Relaxed structures: MoSe2 on Sb2Te3

In the stack, the two sheets are strained by up to about 3% to share a cell.

The stack (Mo7Sb8Se14Te12), relaxed in r2SCAN+rVV10:
41
Lattice="8.6393 0 0 -4.3196 7.4818 0 0 0 28.2838" pbc="T T F"
Te -0.001 0 7.032
Te 4.32 0.001 7.032
Te -2.16 3.74 7.032
Te 2.16 3.74 7.032
Sb 0 2.495 8.714
Sb 4.32 2.493 8.712
Sb -2.161 6.234 8.716
Sb 2.16 6.236 8.713
Te 2.159 1.246 10.692
Te 6.479 1.246 10.693
Te -0.002 4.987 10.691
Te 4.322 4.991 10.692
Sb 4.32 -0.001 12.662
Sb -2.157 3.745 12.662
Sb 2.156 3.74 12.661
Sb -4.319 7.479 12.668
Te 4.311 2.489 14.339
Te 0.008 2.502 14.357
Te -2.163 6.235 14.36
Te 2.163 6.231 14.359
Se 2.162 0.532 17.944
Se 1.548 3.734 17.941
Se -1.54 4.795 17.947
Se 4.016 5.868 17.944
Se 0.921 6.944 17.95
Se 7.707 1.59 17.952
Se 4.635 2.666 17.971
Mo 0.311 0.169 19.621
Mo 5.863 1.236 19.634
Mo 2.777 2.309 19.627
Mo -0.305 3.374 19.621
Mo 5.249 4.449 19.63
Mo 2.161 5.515 19.619
Mo -0.927 6.583 19.621
Se 2.16 0.526 21.297
Se -0.92 1.594 21.299
Se 4.628 2.666 21.304
Se 1.544 3.736 21.295
Se -1.537 4.801 21.298
Se 4.01 5.873 21.297
Se 0.924 6.934 21.298
